Relaxed structures from a DFT study of Co on Ni's site at the 1/2⟨110⟩ edge dislocation in Ni (Fm-3m)

They can include metastable forms and reference structures, such as a clean host or a free molecule. Learned potentials proposed many of the starting structures, and made any amorphous part.

The defect in the perfect supercell (CoNi287, net moment 185.9 μB), relaxed in RPBE with the first 48 atoms held:
288
Lattice="20.1097 0 0 10.0548 18.4719 0 0 0 8.7077" pbc="T T T"
Ni 5.027 6.157 0
Ni 7.541 6.157 0
Ni 10.055 6.157 0
Ni 12.569 6.157 0
Ni 8.798 2.052 0.726
Ni 16.339 8.21 0.726
Ni 18.853 8.21 0.726
Ni 21.367 8.21 0.726
Ni 18.853 14.367 0.726
Ni 7.541 4.105 1.451
Ni 10.055 4.105 1.451
Ni 17.596 10.262 1.451
Ni 20.11 10.262 1.451
Ni 8.798 0 2.177
Ni 6.284 6.157 2.177
Ni 8.798 6.157 2.177
Ni 11.312 6.157 2.177
Ni 18.853 12.315 2.177
Ni 15.082 8.21 2.903
Ni 17.596 8.21 2.903
Ni 20.11 8.21 2.903
Ni 22.623 8.21 2.903
Ni 8.798 4.105 3.628
Ni 18.853 10.262 3.628
Ni 5.027 6.157 4.354
Ni 7.541 6.157 4.354
Ni 10.055 6.157 4.354
Ni 12.569 6.157 4.354
Ni 8.798 2.052 5.08
Ni 16.339 8.21 5.08
Ni 18.853 8.21 5.08
Ni 21.367 8.21 5.08
Ni 18.853 14.367 5.08
Ni 7.541 4.105 5.805
Ni 10.055 4.105 5.805
Ni 17.596 10.262 5.805
Ni 20.11 10.262 5.805
Ni 8.798 0 6.531
Ni 6.284 6.157 6.531
Ni 8.798 6.157 6.531
Ni 11.312 6.157 6.531
Ni 18.853 12.315 6.531
Ni 15.082 8.21 7.257
Ni 17.596 8.21 7.257
Ni 20.11 8.21 7.257
Ni 22.623 8.21 7.257
Ni 8.798 4.105 7.982
Ni 18.853 10.262 7.982
Ni 2.512 0 -0.001
Ni 5.027 0 0
Ni 7.541 0 0
Ni 10.055 0 0
Ni 12.569 0 0
Ni 15.084 0 -0.001
Ni 15.082 6.158 0
Ni 17.596 6.157 0
Ni 20.11 6.157 0
Ni 22.623 6.157 0
Ni 7.541 12.316 0
Ni 10.054 12.316 0
Ni 12.568 12.315 0
Ni 15.082 12.315 0
Ni 17.596 12.315 0
Ni 20.11 12.315 0
Ni 22.623 12.315 0
Ni 25.137 12.315 0
Ni 1.258 2.055 0.726
Ni 3.77 2.052 0.726
Ni 6.284 2.052 0.726
Ni 11.312 2.052 0.726
Ni 13.826 2.052 0.726
Ni 16.338 2.055 0.727
Ni 18.853 2.051 0.726
Ni 6.284 8.21 0.726
Ni 8.798 8.21 0.726
Ni 11.312 8.21 0.726
Ni 13.825 8.21 0.726
Ni 23.88 8.21 0.726
Ni 8.797 14.373 0.722
Ni 11.313 14.366 0.727
Ni 13.825 14.367 0.726
Ni 16.339 14.367 0.726
Ni 21.366 14.367 0.726
Ni 23.88 14.367 0.725
Ni 26.392 14.366 0.727
Ni 10.051 16.42 1.446
Ni 12.568 16.419 1.449
Ni 25.137 16.419 1.449
Ni 27.654 16.419 1.445
Ni 2.514 4.106 1.452
Ni 5.027 4.105 1.451
Ni 12.568 4.105 1.451
Ni 15.082 4.106 1.452
Ni 17.596 4.105 1.451
Ni 20.11 4.105 1.451
Ni 7.541 10.262 1.451
Ni 10.055 10.262 1.451
Ni 12.568 10.262 1.452
Ni 15.082 10.262 1.451
Ni 22.623 10.262 1.451
Ni 25.137 10.262 1.451
Ni 15.082 16.419 1.451
Ni 17.596 16.419 1.452
Ni 20.11 16.419 1.452
Ni 22.623 16.419 1.451
Ni 1.255 -0.001 2.176
Ni 3.769 -0.001 2.177
Ni 6.284 0 2.177
Ni 11.312 0 2.177
Ni 13.826 -0.001 2.177
Ni 16.34 -0.001 2.176
Ni 18.852 0.001 2.18
Ni 3.77 6.157 2.177
Ni 13.826 6.157 2.177
Ni 16.339 6.158 2.177
Ni 18.853 6.157 2.177
Ni 21.366 6.158 2.177
Ni 8.798 12.312 2.179
Ni 11.311 12.315 2.177
Ni 13.825 12.315 2.177
Ni 16.339 12.315 2.177
Ni 21.367 12.315 2.177
Ni 23.88 12.315 2.177
Ni 26.394 12.315 2.177
Ni 2.513 2.052 2.902
Ni 5.027 2.052 2.903
Ni 7.541 2.052 2.903
Ni 10.055 2.052 2.903
Ni 12.569 2.052 2.903
Ni 15.082 2.052 2.903
Ni 17.596 2.052 2.902
Ni 20.11 2.052 2.902
Ni 5.027 8.21 2.903
Ni 7.541 8.209 2.903
Ni 10.055 8.209 2.903
Ni 12.568 8.21 2.903
Ni 10.055 14.368 2.901
Ni 12.568 14.367 2.903
Ni 15.082 14.367 2.903
Ni 17.596 14.367 2.903
Ni 20.11 14.367 2.903
Ni 22.624 14.367 2.903
Ni 25.137 14.367 2.903
Ni 27.651 14.368 2.901
Ni 3.77 4.105 3.628
Ni 6.284 4.105 3.628
Ni 11.312 4.105 3.628
Ni 13.825 4.105 3.629
Ni 16.339 4.105 3.628
Ni 18.853 4.106 3.627
Ni 21.366 4.105 3.628
Ni 6.285 10.262 3.628
Ni 8.798 10.261 3.629
Ni 11.312 10.262 3.628
Ni 13.825 10.262 3.628
Ni 16.339 10.262 3.628
Ni 21.367 10.262 3.628
Ni 23.88 10.262 3.628
Ni 11.314 16.419 3.628
Ni 13.825 16.419 3.628
Ni 16.339 16.419 3.628
Ni 18.853 16.419 3.628
Ni 21.366 16.419 3.628
Ni 23.88 16.419 3.628
Ni 26.391 16.419 3.628
Ni 28.907 16.419 3.628
Ni 0 -0.001 4.355
Ni 2.513 0 4.354
Ni 5.027 0 4.354
Ni 7.541 0 4.354
Ni 10.055 0 4.354
Ni 12.569 0 4.354
Ni 15.082 0 4.354
Ni 17.596 -0.001 4.355
Ni 15.082 6.157 4.354
Ni 17.596 6.158 4.354
Ni 20.11 6.158 4.354
Ni 22.623 6.157 4.354
Ni 7.541 12.315 4.354
Ni 10.055 12.315 4.354
Ni 12.568 12.315 4.354
Ni 15.082 12.315 4.354
Ni 17.596 12.315 4.354
Ni 20.11 12.315 4.354
Ni 22.624 12.315 4.354
Ni 25.137 12.315 4.354
Ni 1.256 2.052 5.08
Ni 3.77 2.052 5.08
Ni 6.284 2.052 5.08
Ni 11.312 2.052 5.08
Ni 13.826 2.052 5.08
Ni 16.339 2.052 5.08
Ni 18.853 2.055 5.078
Ni 6.284 8.209 5.08
Ni 8.798 8.21 5.079
Ni 11.312 8.209 5.08
Ni 13.825 8.21 5.08
Ni 23.88 8.21 5.08
Ni 8.798 14.366 5.077
Ni 11.31 14.368 5.08
Ni 13.824 14.367 5.08
Ni 16.339 14.367 5.08
Ni 21.367 14.367 5.08
Ni 23.881 14.367 5.08
Ni 26.395 14.368 5.08
Ni 2.514 4.105 5.805
Ni 5.027 4.105 5.805
Ni 12.569 4.105 5.805
Ni 15.082 4.105 5.805
Ni 17.596 4.105 5.805
Ni 20.109 4.105 5.805
Ni 7.541 10.262 5.806
Ni 10.055 10.262 5.806
Ni 12.569 10.261 5.805
Ni 15.082 10.262 5.805
Ni 22.623 10.262 5.805
Ni 25.137 10.261 5.805
Ni 10.051 16.419 5.811
Ni 12.568 16.42 5.807
Ni 15.082 16.419 5.805
Ni 17.596 16.419 5.805
Ni 20.11 16.419 5.805
Ni 22.623 16.419 5.805
Ni 25.137 16.42 5.807
Ni 27.654 16.42 5.81
Ni 1.258 0.001 6.53
Ni 3.771 0 6.531
Ni 6.284 0 6.531
Ni 11.312 0 6.531
Ni 13.825 0 6.531
Ni 16.337 0.001 6.53
Ni 3.77 6.157 6.531
Ni 13.826 6.157 6.531
Ni 16.339 6.157 6.531
Ni 18.853 6.157 6.531
Ni 21.366 6.157 6.531
Ni 8.798 12.316 6.531
Ni 11.313 12.312 6.53
Ni 13.825 12.315 6.531
Ni 16.339 12.315 6.531
Ni 21.367 12.315 6.531
Ni 23.88 12.315 6.531
Ni 26.392 12.312 6.53
Ni 28.907 18.467 6.535
Ni 2.513 2.052 7.257
Ni 5.027 2.052 7.257
Ni 7.541 2.052 7.257
Ni 10.055 2.053 7.257
Ni 12.568 2.052 7.257
Ni 15.082 2.053 7.257
Ni 17.596 2.051 7.257
Ni 20.109 2.051 7.257
Ni 5.027 8.209 7.257
Ni 7.541 8.21 7.257
Ni 10.055 8.21 7.257
Ni 12.568 8.209 7.257
Ni 10.051 14.373 7.258
Ni 12.567 14.367 7.257
Ni 15.082 14.367 7.256
Ni 17.596 14.367 7.257
Ni 20.11 14.367 7.257
Ni 22.623 14.367 7.256
Ni 25.138 14.367 7.257
Ni 27.654 14.373 7.258
Ni 3.77 4.105 7.982
Ni 6.284 4.105 7.982
Ni 11.312 4.105 7.982
Ni 13.826 4.105 7.982
Ni 16.339 4.105 7.982
Ni 18.853 4.104 7.982
Ni 21.366 4.105 7.982
Ni 6.284 10.262 7.982
Ni 8.798 10.263 7.982
Ni 11.312 10.262 7.982
Ni 13.825 10.262 7.982
Ni 16.339 10.262 7.982
Ni 21.367 10.262 7.982
Ni 23.88 10.262 7.982
Ni 11.304 16.419 7.982
Ni 13.828 16.419 7.982
Ni 16.34 16.419 7.982
Ni 18.853 16.419 7.982
Ni 21.365 16.419 7.982
Ni 23.878 16.419 7.982
Ni 26.4 16.419 7.981
Co 28.907 16.419 7.982
Ni 10.051 18.467 8.707
Ni 27.654 18.466 8.706
